Relaxed structures from a DFT study of these cases:
- a 2-atom W cluster on bare MgO(100)
- a single W adatom on bare MgO(100)
- a 3-atom W cluster on bare MgO(100)
- a 4-atom W cluster on bare MgO(100)
- a 5-atom W cluster on bare MgO(100)
- a 6-atom W cluster on bare MgO(100)

They can include metastable forms and reference structures, such as a clean host or a free molecule. Learned potentials proposed many of the starting structures, and made any amorphous part.

A slab (Mg48O48W3, net moment 2 μB), relaxed in r2SCAN+rVV10 with the first 32 atoms held:
99
Lattice="11.8655 0 0 0 11.8655 0 0 0 22.7" pbc="T T F"
O 1.465 1.476 2
O 4.431 1.476 2
O 7.398 1.476 2
O 10.364 1.476 2
Mg 2.948 2.96 2.04
Mg 5.915 2.96 2.04
Mg 8.881 2.96 2.04
Mg 11.847 2.96 2.04
O 1.465 4.443 2
O 4.431 4.443 2
O 7.398 4.443 2
O 10.364 4.443 2
Mg 2.948 5.926 2.04
Mg 5.915 5.926 2.04
Mg 8.881 5.926 2.04
Mg 11.847 5.926 2.04
O 1.465 7.409 2
O 4.431 7.409 2
O 7.398 7.409 2
O 10.364 7.409 2
Mg 2.948 8.892 2.04
Mg 5.915 8.892 2.04
Mg 8.881 8.892 2.04
Mg 11.847 8.892 2.04
O 1.465 10.376 2
O 4.431 10.376 2
O 7.398 10.376 2
O 10.364 10.376 2
Mg 2.948 11.859 2.04
Mg 5.915 11.859 2.04
Mg 8.881 11.859 2.04
Mg 11.847 11.859 2.04
O 5.916 -0.001 4.11
O 8.876 0.002 4.106
Mg 1.46 1.478 4.127
Mg 4.441 1.484 4.112
Mg 7.401 1.479 4.115
Mg 10.36 1.478 4.122
O 2.951 2.96 4.117
O 5.917 2.96 4.113
O 8.881 2.96 4.116
O 11.846 2.96 4.119
Mg 1.46 4.442 4.128
Mg 4.44 4.435 4.113
Mg 7.401 4.44 4.115
Mg 10.36 4.441 4.122
O 2.94 5.935 4.13
O 5.915 5.92 4.11
O 8.876 5.917 4.106
O 11.858 5.935 4.138
Mg 1.459 7.409 4.125
Mg 4.442 7.404 4.119
Mg 7.399 7.406 4.112
Mg 10.356 7.403 4.12
O 5.913 8.892 4.111
O 8.876 8.892 4.103
Mg 1.459 10.376 4.126
Mg 4.442 10.381 4.118
Mg 7.399 10.379 4.112
Mg 10.356 10.382 4.12
O 2.94 11.85 4.13
O 11.859 11.85 4.138
O 0.007 8.892 4.178
O 2.927 8.892 4.169
Mg 3.007 0.057 6.194
O 1.471 1.483 6.234
O 4.445 1.49 6.227
O 7.397 1.478 6.231
O 10.354 1.489 6.233
Mg 2.948 2.959 6.207
Mg 5.923 2.959 6.202
Mg 8.878 2.959 6.206
Mg 11.848 2.96 6.213
O 1.471 4.436 6.234
O 4.445 4.429 6.227
O 7.397 4.441 6.231
O 10.354 4.431 6.233
Mg 3.006 5.862 6.195
Mg 5.931 5.922 6.2
Mg 8.868 5.923 6.2
O 4.461 7.386 6.201
O 7.394 7.408 6.225
O 10.317 7.384 6.171
Mg 5.942 8.892 6.203
Mg 8.854 8.892 6.196
O 4.461 10.398 6.2
O 7.394 10.376 6.225
O 10.317 10.4 6.172
Mg 5.932 11.862 6.2
Mg 8.868 11.861 6.2
Mg 11.791 0.038 6.257
Mg 11.791 5.882 6.257
Mg 3.095 8.893 6.261
Mg 11.682 8.892 6.303
O 1.484 7.329 6.394
O 1.485 10.456 6.392
W 1.506 7.746 8.471
W 1.507 10.042 8.469
W 11.557 8.896 9.283

A slab (Mg48O48W3), relaxed in r2SCAN+rVV10 with the first 32 atoms held:
99
Lattice="11.8655 0 0 0 11.8655 0 0 0 22.7" pbc="T T F"
O 1.465 1.476 2
O 4.431 1.476 2
O 7.398 1.476 2
O 10.364 1.476 2
Mg 2.948 2.96 2.04
Mg 5.915 2.96 2.04
Mg 8.881 2.96 2.04
Mg 11.847 2.96 2.04
O 1.465 4.443 2
O 4.431 4.443 2
O 7.398 4.443 2
O 10.364 4.443 2
Mg 2.948 5.926 2.04
Mg 5.915 5.926 2.04
Mg 8.881 5.926 2.04
Mg 11.847 5.926 2.04
O 1.465 7.409 2
O 4.431 7.409 2
O 7.398 7.409 2
O 10.364 7.409 2
Mg 2.948 8.892 2.04
Mg 5.915 8.892 2.04
Mg 8.881 8.892 2.04
Mg 11.847 8.892 2.04
O 1.465 10.376 2
O 4.431 10.376 2
O 7.398 10.376 2
O 10.364 10.376 2
Mg 2.948 11.859 2.04
Mg 5.915 11.859 2.04
Mg 8.881 11.859 2.04
Mg 11.847 11.859 2.04
Mg 1.456 1.484 4.114
Mg 4.431 1.481 4.123
Mg 7.408 1.487 4.112
Mg 10.365 1.479 4.118
O 2.948 2.954 4.12
O 5.915 2.955 4.119
O 8.883 2.962 4.116
O 11.846 2.961 4.116
Mg 1.463 4.445 4.118
Mg 4.433 4.446 4.119
Mg 7.397 4.447 4.122
Mg 10.364 4.444 4.116
O 2.941 5.921 4.11
O 5.919 5.923 4.114
O 8.884 5.924 4.115
O 11.844 5.924 4.116
Mg 1.463 7.405 4.121
Mg 4.43 7.408 4.125
Mg 7.399 7.403 4.12
Mg 10.364 7.407 4.12
O 2.957 8.908 4.146
O 8.881 8.891 4.116
O 11.848 8.891 4.118
Mg 1.464 10.369 4.128
Mg 4.43 10.368 4.099
Mg 7.4 10.37 4.127
Mg 10.365 10.375 4.117
O 2.961 11.849 4.137
O 5.902 11.851 4.134
O 8.881 11.862 4.114
O 11.849 11.861 4.117
O 5.904 8.908 4.151
Mg 2.877 0.051 6.2
Mg 5.989 0.059 6.19
O 1.451 1.492 6.23
O 4.433 1.471 6.244
O 7.414 1.494 6.227
O 10.365 1.477 6.235
Mg 2.947 2.973 6.205
Mg 5.917 2.976 6.206
Mg 8.884 2.966 6.201
Mg 11.843 2.964 6.201
O 1.463 4.441 6.236
O 4.43 4.435 6.232
O 7.398 4.441 6.237
O 10.364 4.442 6.236
Mg 2.95 5.915 6.2
Mg 5.908 5.919 6.225
Mg 8.885 5.921 6.202
Mg 11.843 5.922 6.201
O 1.441 7.388 6.229
O 4.421 7.386 6.167
O 7.424 7.387 6.224
O 10.364 7.41 6.238
Mg 8.891 8.894 6.204
Mg 11.838 8.892 6.206
O 1.461 10.382 6.221
O 7.408 10.391 6.216
O 10.365 10.376 6.234
Mg 8.896 11.861 6.201
Mg 11.835 11.858 6.203
Mg 2.89 8.82 6.281
Mg 5.973 8.815 6.276
O 4.433 10.438 6.412
W 4.476 10.232 8.451
W 3.674 8.309 9.419
W 5.891 8.649 9.399

A slab (Mg48O48W3, net moment 2 μB), relaxed in PBEsol with the first 32 atoms held:
99
Lattice="11.8655 0 0 0 11.8655 0 0 0 22.7" pbc="T T F"
O 1.465 1.476 2
O 4.431 1.476 2
O 7.398 1.476 2
O 10.364 1.476 2
Mg 2.948 2.96 2.04
Mg 5.915 2.96 2.04
Mg 8.881 2.96 2.04
Mg 11.847 2.96 2.04
O 1.465 4.443 2
O 4.431 4.443 2
O 7.398 4.443 2
O 10.364 4.443 2
Mg 2.948 5.926 2.04
Mg 5.915 5.926 2.04
Mg 8.881 5.926 2.04
Mg 11.847 5.926 2.04
O 1.465 7.409 2
O 4.431 7.409 2
O 7.398 7.409 2
O 10.364 7.409 2
Mg 2.948 8.892 2.04
Mg 5.915 8.892 2.04
Mg 8.881 8.892 2.04
Mg 11.847 8.892 2.04
O 1.465 10.376 2
O 4.431 10.376 2
O 7.398 10.376 2
O 10.364 10.376 2
Mg 2.948 11.859 2.04
Mg 5.915 11.859 2.04
Mg 8.881 11.859 2.04
Mg 11.847 11.859 2.04
O 5.915 -0.001 4.123
O 8.876 0.002 4.119
Mg 1.46 1.478 4.141
Mg 4.44 1.484 4.126
Mg 7.401 1.479 4.128
Mg 10.361 1.478 4.136
O 2.951 2.96 4.129
O 5.918 2.96 4.125
O 8.88 2.96 4.128
O 11.846 2.96 4.131
Mg 1.46 4.442 4.142
Mg 4.44 4.436 4.127
Mg 7.401 4.44 4.128
Mg 10.361 4.441 4.136
O 2.94 5.936 4.146
O 5.915 5.92 4.122
O 8.876 5.917 4.119
Mg 1.459 7.409 4.137
Mg 4.441 7.404 4.133
Mg 7.399 7.407 4.127
Mg 10.357 7.403 4.136
O 5.912 8.892 4.123
O 8.876 8.892 4.117
Mg 1.459 10.376 4.137
Mg 4.442 10.381 4.133
Mg 7.4 10.378 4.127
Mg 10.357 10.382 4.136
O 2.94 11.849 4.146
O 11.859 5.935 4.153
O 0.007 8.892 4.194
O 2.926 8.892 4.185
O 11.859 11.85 4.153
Mg 3.008 0.059 6.224
Mg 2.949 2.96 6.23
Mg 5.924 2.959 6.225
Mg 8.877 2.959 6.23
Mg 11.848 2.96 6.236
Mg 3.007 5.86 6.224
Mg 5.932 5.921 6.224
Mg 8.867 5.922 6.224
O 4.462 7.386 6.231
O 10.316 7.382 6.2
Mg 5.943 8.892 6.228
Mg 8.854 8.892 6.225
O 4.462 10.399 6.231
O 10.316 10.403 6.2
Mg 5.932 11.863 6.224
Mg 8.867 11.863 6.224
Mg 11.79 0.039 6.287
O 1.47 1.484 6.261
O 4.447 1.492 6.256
O 7.398 1.478 6.26
O 10.352 1.491 6.262
O 1.47 4.435 6.261
O 4.447 4.428 6.256
O 7.397 4.441 6.26
O 10.352 4.428 6.262
Mg 11.79 5.88 6.287
O 7.394 7.408 6.254
Mg 3.095 8.893 6.287
Mg 11.681 8.892 6.336
O 7.394 10.377 6.254
O 1.486 7.327 6.423
O 1.486 10.458 6.423
W 1.498 7.737 8.481
W 1.498 10.047 8.481
W 11.554 8.892 9.296

A slab (Mg48O48W3, net moment 2 μB), relaxed in rev-vdW-DF2 with the first 32 atoms held:
99
Lattice="11.8655 0 0 0 11.8655 0 0 0 22.7" pbc="T T F"
O 1.465 1.476 2
O 4.431 1.476 2
O 7.398 1.476 2
O 10.364 1.476 2
Mg 2.948 2.96 2.04
Mg 5.915 2.96 2.04
Mg 8.881 2.96 2.04
Mg 11.847 2.96 2.04
O 1.465 4.443 2
O 4.431 4.443 2
O 7.398 4.443 2
O 10.364 4.443 2
Mg 2.948 5.926 2.04
Mg 5.915 5.926 2.04
Mg 8.881 5.926 2.04
Mg 11.847 5.926 2.04
O 1.465 7.409 2
O 4.431 7.409 2
O 7.398 7.409 2
O 10.364 7.409 2
Mg 2.948 8.892 2.04
Mg 5.915 8.892 2.04
Mg 8.881 8.892 2.04
Mg 11.847 8.892 2.04
O 1.465 10.376 2
O 4.431 10.376 2
O 7.398 10.376 2
O 10.364 10.376 2
Mg 2.948 11.859 2.04
Mg 5.915 11.859 2.04
Mg 8.881 11.859 2.04
Mg 11.847 11.859 2.04
O 8.877 0.001 4.137
Mg 4.44 1.484 4.142
Mg 7.401 1.478 4.144
O 2.951 2.96 4.146
O 5.918 2.96 4.142
O 8.881 2.96 4.146
O 11.846 2.96 4.148
Mg 4.44 4.436 4.143
Mg 7.401 4.441 4.144
O 5.915 5.921 4.14
O 8.877 5.918 4.136
Mg 4.441 7.405 4.15
Mg 7.399 7.407 4.143
O 5.913 8.892 4.14
O 8.876 8.892 4.133
Mg 4.441 10.38 4.149
Mg 7.399 10.378 4.142
O 5.915 11.864 4.14
Mg 1.46 1.478 4.157
Mg 10.361 1.478 4.152
Mg 1.46 4.441 4.157
Mg 10.361 4.441 4.152
O 2.94 5.935 4.162
O 11.858 5.934 4.168
Mg 1.459 7.409 4.153
Mg 10.357 7.404 4.153
O 0.006 8.892 4.21
O 2.927 8.892 4.2
Mg 1.459 10.376 4.154
Mg 10.357 10.381 4.153
O 2.94 11.85 4.162
O 11.858 11.851 4.168
O 10.322 7.384 6.231
O 10.322 10.401 6.231
Mg 11.793 0.038 6.317
Mg 3.005 0.057 6.257
O 1.47 1.483 6.29
O 4.446 1.49 6.285
O 7.398 1.478 6.29
O 10.354 1.489 6.292
Mg 2.948 2.959 6.268
Mg 5.924 2.959 6.263
Mg 8.878 2.959 6.268
Mg 11.848 2.96 6.273
O 1.47 4.437 6.29
O 4.446 4.429 6.285
O 7.398 4.442 6.29
O 10.353 4.43 6.292
Mg 3.005 5.863 6.257
Mg 5.931 5.923 6.262
Mg 8.868 5.923 6.261
Mg 11.793 5.882 6.317
O 4.458 7.389 6.261
O 7.394 7.408 6.283
Mg 3.086 8.893 6.32
Mg 5.941 8.892 6.264
Mg 8.856 8.892 6.259
O 4.458 10.396 6.261
O 7.394 10.376 6.283
Mg 5.931 11.862 6.261
Mg 8.868 11.862 6.261
Mg 11.688 8.892 6.375
O 1.485 7.334 6.462
O 1.485 10.451 6.461
W 1.497 7.734 8.556
W 1.498 10.052 8.555
W 11.543 8.894 9.38

A slab (Mg48O48W4, net moment 2 μB), relaxed in r2SCAN+rVV10 with the first 32 atoms held:
100
Lattice="11.8655 0 0 0 11.8655 0 0 0 22.7" pbc="T T F"
O 1.465 1.476 2
O 4.431 1.476 2
O 7.398 1.476 2
O 10.364 1.476 2
Mg 2.948 2.96 2.04
Mg 5.915 2.96 2.04
Mg 8.881 2.96 2.04
Mg 11.847 2.96 2.04
O 1.465 4.443 2
O 4.431 4.443 2
O 7.398 4.443 2
O 10.364 4.443 2
Mg 2.948 5.926 2.04
Mg 5.915 5.926 2.04
Mg 8.881 5.926 2.04
Mg 11.847 5.926 2.04
O 1.465 7.409 2
O 4.431 7.409 2
O 7.398 7.409 2
O 10.364 7.409 2
Mg 2.948 8.892 2.04
Mg 5.915 8.892 2.04
Mg 8.881 8.892 2.04
Mg 11.847 8.892 2.04
O 1.465 10.376 2
O 4.431 10.376 2
O 7.398 10.376 2
O 10.364 10.376 2
Mg 2.948 11.859 2.04
Mg 5.915 11.859 2.04
Mg 8.881 11.859 2.04
Mg 11.847 11.859 2.04
O 2.941 0.001 4.104
Mg 1.467 1.484 4.105
Mg 4.419 1.489 4.104
Mg 7.391 1.488 4.117
Mg 10.365 1.481 4.119
O 2.946 2.962 4.104
O 5.907 2.967 4.104
O 8.881 2.958 4.107
O 11.851 2.955 4.105
Mg 1.468 4.44 4.107
Mg 4.424 4.441 4.105
Mg 7.403 4.444 4.117
Mg 10.369 4.438 4.113
O 2.952 5.922 4.105
O 5.919 5.934 4.116
O 8.874 5.929 4.122
O 11.864 5.909 4.093
Mg 1.47 7.404 4.113
Mg 4.427 7.409 4.118
Mg 7.398 7.401 4.128
Mg 10.389 7.385 4.102
O 2.95 8.892 4.107
O 11.844 8.899 4.122
Mg 1.463 10.37 4.117
Mg 4.419 10.382 4.117
Mg 7.39 10.383 4.137
Mg 10.372 10.375 4.128
O 5.913 11.86 4.121
O 11.839 11.854 4.116
O 5.935 8.898 4.161
O 8.87 8.903 4.191
O 8.875 11.839 4.162
O 10.435 7.338 6.115
Mg 0.035 0.036 6.177
Mg 5.827 0.08 6.19
O 1.47 1.486 6.216
O 4.406 1.502 6.213
O 7.371 1.521 6.2
O 10.38 1.493 6.204
Mg 2.942 2.966 6.191
Mg 5.911 2.976 6.193
Mg 8.877 2.974 6.199
Mg 11.85 2.963 6.193
O 1.47 4.437 6.218
O 4.422 4.438 6.216
O 7.393 4.439 6.215
O 10.378 4.417 6.215
Mg 0.005 5.902 6.186
Mg 2.944 5.923 6.194
Mg 5.872 5.874 6.177
O 1.491 7.395 6.215
O 4.415 7.394 6.204
Mg 2.934 8.896 6.199
O 1.469 10.38 6.214
O 4.386 10.402 6.2
Mg 2.931 11.862 6.193
Mg 8.86 0.123 6.274
Mg 8.935 5.859 6.259
O 7.387 7.318 6.312
Mg 9.032 8.739 6.257
Mg 0.048 8.838 6.26
Mg 5.784 8.914 6.274
O 10.455 10.387 6.312
O 7.276 10.497 6.351
W 7.677 10.096 8.33
W 7.417 7.781 8.421
W 9.992 10.356 8.42
W 9.518 8.255 9.247

A slab (Mg48O48W4, net moment 2 μB), relaxed in r2SCAN+rVV10 with the first 32 atoms held:
100
Lattice="11.8655 0 0 0 11.8655 0 0 0 22.7" pbc="T T F"
O 1.465 1.476 2
O 4.431 1.476 2
O 7.398 1.476 2
O 10.364 1.476 2
Mg 2.948 2.96 2.04
Mg 5.915 2.96 2.04
Mg 8.881 2.96 2.04
Mg 11.847 2.96 2.04
O 1.465 4.443 2
O 4.431 4.443 2
O 7.398 4.443 2
O 10.364 4.443 2
Mg 2.948 5.926 2.04
Mg 5.915 5.926 2.04
Mg 8.881 5.926 2.04
Mg 11.847 5.926 2.04
O 1.465 7.409 2
O 4.431 7.409 2
O 7.398 7.409 2
O 10.364 7.409 2
Mg 2.948 8.892 2.04
Mg 5.915 8.892 2.04
Mg 8.881 8.892 2.04
Mg 11.847 8.892 2.04
O 1.465 10.376 2
O 4.431 10.376 2
O 7.398 10.376 2
O 10.364 10.376 2
Mg 2.948 11.859 2.04
Mg 5.915 11.859 2.04
Mg 8.881 11.859 2.04
Mg 11.847 11.859 2.04
O 5.918 0.001 4.106
O 8.877 0.001 4.106
Mg 1.465 1.476 4.123
Mg 4.441 1.482 4.113
Mg 7.398 1.478 4.112
Mg 10.355 1.482 4.113
O 2.949 2.96 4.116
O 5.917 2.96 4.111
O 8.878 2.96 4.111
O 11.846 2.96 4.116
Mg 1.465 4.44 4.121
Mg 4.441 4.436 4.112
Mg 7.398 4.441 4.113
Mg 10.355 4.437 4.113
O 2.939 5.934 4.132
O 5.917 5.919 4.107
O 8.878 5.919 4.107
O 11.857 5.934 4.132
Mg 1.465 7.415 4.132
Mg 4.441 7.407 4.12
Mg 7.398 7.407 4.111
Mg 10.355 7.407 4.12
O 5.917 8.891 4.106
O 8.878 8.891 4.106
Mg 1.465 10.372 4.133
Mg 4.441 10.379 4.118
Mg 7.398 10.379 4.111
Mg 10.355 10.379 4.119
O 2.94 11.852 4.131
O 11.855 11.852 4.131
O 0.003 8.89 4.18
O 2.926 8.89 4.18
Mg 3.019 0.052 6.21
Mg 11.777 0.053 6.211
O 1.465 1.481 6.232
O 4.447 1.493 6.221
O 7.398 1.478 6.227
O 10.349 1.493 6.221
Mg 2.949 2.958 6.206
Mg 5.922 2.959 6.199
Mg 8.874 2.959 6.199
Mg 11.846 2.958 6.206
O 1.465 4.439 6.231
O 4.445 4.428 6.223
O 7.398 4.442 6.228
O 10.35 4.428 6.224
Mg 3.016 5.864 6.201
Mg 5.932 5.924 6.198
Mg 8.864 5.923 6.198
Mg 11.78 5.865 6.202
O 4.47 7.383 6.188
O 7.397 7.408 6.221
O 10.325 7.383 6.187
Mg 5.947 8.893 6.201
Mg 8.847 8.893 6.2
O 4.477 10.401 6.179
O 7.397 10.377 6.221
O 10.318 10.402 6.18
Mg 5.932 11.862 6.198
Mg 8.864 11.862 6.198
Mg 3.136 8.899 6.315
Mg 11.658 8.9 6.319
O 1.467 7.315 6.4
O 1.466 10.46 6.37
W 1.465 7.74 8.456
W 1.465 10.152 8.461
W 0.252 8.954 10.172
W 2.663 8.959 10.185

A slab (Mg48O48W4), relaxed in r2SCAN+rVV10 with the first 32 atoms held:
100
Lattice="11.8655 0 0 0 11.8655 0 0 0 22.7" pbc="T T F"
O 1.465 1.476 2
O 4.431 1.476 2
O 7.398 1.476 2
O 10.364 1.476 2
Mg 2.948 2.96 2.04
Mg 5.915 2.96 2.04
Mg 8.881 2.96 2.04
Mg 11.847 2.96 2.04
O 1.465 4.443 2
O 4.431 4.443 2
O 7.398 4.443 2
O 10.364 4.443 2
Mg 2.948 5.926 2.04
Mg 5.915 5.926 2.04
Mg 8.881 5.926 2.04
Mg 11.847 5.926 2.04
O 1.465 7.409 2
O 4.431 7.409 2
O 7.398 7.409 2
O 10.364 7.409 2
Mg 2.948 8.892 2.04
Mg 5.915 8.892 2.04
Mg 8.881 8.892 2.04
Mg 11.847 8.892 2.04
O 1.465 10.376 2
O 4.431 10.376 2
O 7.398 10.376 2
O 10.364 10.376 2
Mg 2.948 11.859 2.04
Mg 5.915 11.859 2.04
Mg 8.881 11.859 2.04
Mg 11.847 11.859 2.04
O 11.839 0.001 4.109
Mg 1.465 1.485 4.122
Mg 4.432 1.475 4.128
Mg 7.397 1.475 4.117
Mg 10.352 1.486 4.107
O 2.946 2.961 4.113
O 5.92 2.954 4.108
O 8.882 2.96 4.109
O 11.843 2.967 4.111
Mg 1.468 4.441 4.13
Mg 4.434 4.431 4.12
Mg 7.408 4.431 4.107
Mg 10.361 4.44 4.116
O 5.922 5.918 4.109
O 8.888 5.922 4.111
O 11.858 5.937 4.134
Mg 1.449 7.394 4.106
Mg 4.458 7.385 4.114
Mg 7.406 7.408 4.122
Mg 10.363 7.412 4.13
O 0.001 8.888 4.15
O 2.943 8.888 4.136
O 5.898 8.892 4.143
O 8.881 8.89 4.112
Mg 1.44 10.403 4.11
Mg 4.451 10.395 4.115
Mg 7.397 10.376 4.129
Mg 10.352 10.377 4.12
O 2.948 11.843 4.143
O 5.907 11.851 4.13
O 8.876 11.864 4.108
O 2.945 5.946 4.151
Mg 2.954 8.913 6.091
Mg 5.949 0.026 6.249
Mg 11.78 0.056 6.178
O 1.443 1.505 6.216
O 4.438 1.486 6.215
O 7.403 1.481 6.227
O 10.348 1.493 6.219
Mg 5.918 2.947 6.205
Mg 2.95 2.959 6.212
Mg 8.879 2.957 6.202
Mg 11.844 2.967 6.206
O 1.458 4.438 6.226
O 4.454 4.41 6.205
O 7.415 4.426 6.219
O 10.359 4.437 6.228
Mg 5.977 5.859 6.178
Mg 8.888 5.922 6.206
Mg 11.805 5.882 6.224
O 4.514 7.331 6.236
O 7.426 7.386 6.216
O 10.359 7.402 6.227
Mg 8.877 8.894 6.212
O 7.407 10.382 6.215
O 10.33 10.398 6.205
O 1.389 10.456 6.234
Mg 8.868 11.862 6.205
Mg 2.938 0.09 6.302
Mg 2.979 5.829 6.302
Mg 6.007 8.88 6.3
Mg 11.746 8.921 6.304
O 4.449 10.393 6.318
O 1.436 7.38 6.388
W 4.275 7.578 8.415
W 1.986 7.931 8.401
W 3.92 9.865 8.419
W 1.633 10.22 8.415

A slab (Mg48O48W4), relaxed in r2SCAN+rVV10 with the first 32 atoms held:
100
Lattice="11.8655 0 0 0 11.8655 0 0 0 22.7" pbc="T T F"
O 1.465 1.476 2
O 4.431 1.476 2
O 7.398 1.476 2
O 10.364 1.476 2
Mg 2.948 2.96 2.04
Mg 5.915 2.96 2.04
Mg 8.881 2.96 2.04
Mg 11.847 2.96 2.04
O 1.465 4.443 2
O 4.431 4.443 2
O 7.398 4.443 2
O 10.364 4.443 2
Mg 2.948 5.926 2.04
Mg 5.915 5.926 2.04
Mg 8.881 5.926 2.04
Mg 11.847 5.926 2.04
O 1.465 7.409 2
O 4.431 7.409 2
O 7.398 7.409 2
O 10.364 7.409 2
Mg 2.948 8.892 2.04
Mg 5.915 8.892 2.04
Mg 8.881 8.892 2.04
Mg 11.847 8.892 2.04
O 1.465 10.376 2
O 4.431 10.376 2
O 7.398 10.376 2
O 10.364 10.376 2
Mg 2.948 11.859 2.04
Mg 5.915 11.859 2.04
Mg 8.881 11.859 2.04
Mg 11.847 11.859 2.04
O 2.942 0 4.109
Mg 1.468 1.484 4.107
Mg 4.419 1.489 4.108
Mg 7.392 1.487 4.121
Mg 10.365 1.482 4.121
O 2.946 2.962 4.108
O 5.908 2.966 4.109
O 8.881 2.958 4.112
O 11.851 2.956 4.109
Mg 1.467 4.441 4.11
Mg 4.423 4.44 4.108
Mg 7.404 4.445 4.121
Mg 10.368 4.439 4.117
O 2.952 5.923 4.109
O 5.918 5.933 4.12
O 8.873 5.929 4.125
O 11.864 5.91 4.097
Mg 1.468 7.405 4.117
Mg 4.426 7.409 4.121
Mg 7.397 7.401 4.129
Mg 10.388 7.386 4.105
O 2.95 8.892 4.112
O 11.844 8.9 4.125
Mg 1.463 10.37 4.121
Mg 4.42 10.381 4.121
Mg 7.391 10.382 4.139
Mg 10.372 10.376 4.129
O 5.914 11.859 4.124
O 11.84 11.855 4.12
O 5.933 8.897 4.163
O 8.87 8.903 4.194
O 8.877 11.84 4.163
O 10.432 7.341 6.121
Mg 0.037 0.039 6.182
Mg 5.83 0.078 6.195
O 1.471 1.486 6.222
O 4.408 1.5 6.221
O 7.372 1.517 6.21
O 10.38 1.493 6.212
Mg 2.942 2.966 6.198
Mg 5.911 2.974 6.201
Mg 8.878 2.975 6.208
Mg 11.85 2.965 6.201
O 1.47 4.438 6.225
O 4.421 4.437 6.222
O 7.394 4.439 6.223
O 10.378 4.419 6.223
Mg 0.004 5.903 6.194
Mg 2.943 5.923 6.201
Mg 5.869 5.871 6.182
O 1.488 7.396 6.223
O 4.415 7.394 6.212
Mg 2.933 8.896 6.207
O 1.469 10.38 6.223
O 4.391 10.402 6.21
Mg 2.933 11.863 6.201
Mg 8.863 0.123 6.281
Mg 8.936 5.863 6.271
O 7.38 7.321 6.317
Mg 9.027 8.746 6.261
Mg 0.045 8.837 6.271
Mg 5.785 8.911 6.281
O 10.452 10.394 6.317
O 7.287 10.486 6.351
W 7.68 10.093 8.345
W 7.41 7.771 8.427
W 10.002 10.363 8.427
W 9.519 8.254 9.224

A slab (Mg48O48W4, net moment 4 μB), relaxed in r2SCAN+rVV10 with the first 32 atoms held:
100
Lattice="11.8655 0 0 0 11.8655 0 0 0 22.7" pbc="T T F"
O 1.465 1.476 2
O 4.431 1.476 2
O 7.398 1.476 2
O 10.364 1.476 2
Mg 2.948 2.96 2.04
Mg 5.915 2.96 2.04
Mg 8.881 2.96 2.04
Mg 11.847 2.96 2.04
O 1.465 4.443 2
O 4.431 4.443 2
O 7.398 4.443 2
O 10.364 4.443 2
Mg 2.948 5.926 2.04
Mg 5.915 5.926 2.04
Mg 8.881 5.926 2.04
Mg 11.847 5.926 2.04
O 1.465 7.409 2
O 4.431 7.409 2
O 7.398 7.409 2
O 10.364 7.409 2
Mg 2.948 8.892 2.04
Mg 5.915 8.892 2.04
Mg 8.881 8.892 2.04
Mg 11.847 8.892 2.04
O 1.465 10.376 2
O 4.431 10.376 2
O 7.398 10.376 2
O 10.364 10.376 2
Mg 2.948 11.859 2.04
Mg 5.915 11.859 2.04
Mg 8.881 11.859 2.04
Mg 11.847 11.859 2.04
Mg 1.465 1.48 4.111
Mg 4.422 1.481 4.119
Mg 7.398 1.476 4.129
Mg 10.373 1.481 4.119
O 2.945 2.966 4.109
O 5.922 2.953 4.134
O 8.874 2.953 4.134
O 11.85 2.966 4.109
Mg 1.465 4.445 4.114
Mg 4.423 4.449 4.115
Mg 7.398 4.444 4.127
Mg 10.373 4.449 4.115
O 2.945 5.926 4.112
O 5.914 5.926 4.119
O 8.882 5.926 4.119
O 11.85 5.926 4.112
Mg 1.465 7.407 4.114
Mg 4.423 7.403 4.115
Mg 7.398 7.408 4.127
Mg 10.373 7.403 4.115
O 2.945 8.886 4.109
O 5.922 8.899 4.135
O 8.874 8.899 4.134
O 11.85 8.886 4.109
Mg 1.465 10.372 4.111
Mg 4.422 10.371 4.119
Mg 7.398 10.376 4.129
Mg 10.373 10.371 4.12
O 2.946 11.859 4.107
O 11.85 11.859 4.107
O 5.936 11.859 4.174
O 8.86 11.859 4.174
O 1.465 1.477 6.225
O 4.393 1.497 6.189
O 10.403 1.497 6.189
Mg 2.931 2.963 6.201
Mg 5.842 3.023 6.221
Mg 8.954 3.023 6.221
Mg 11.864 2.963 6.201
O 1.465 4.444 6.23
O 7.398 4.446 6.238
O 4.414 4.459 6.224
O 10.381 4.46 6.224
Mg 2.94 5.926 6.202
Mg 5.913 5.926 6.213
Mg 8.883 5.926 6.213
Mg 11.855 5.926 6.202
O 1.465 7.408 6.23
O 4.414 7.393 6.224
O 7.398 7.406 6.238
O 10.381 7.393 6.224
Mg 5.842 8.829 6.222
Mg 8.954 8.829 6.221
Mg 2.931 8.889 6.201
Mg 11.864 8.889 6.201
O 1.465 10.375 6.225
O 4.393 10.355 6.189
O 10.403 10.355 6.189
Mg 0.013 11.859 6.199
Mg 2.917 11.859 6.199
Mg 5.743 11.859 6.289
Mg 9.052 11.859 6.289
O 7.399 1.55 6.358
O 7.399 10.302 6.358
W 7.395 1.256 8.421
W 7.396 10.596 8.421
W 6.213 11.859 10.125
W 8.554 11.86 10.143
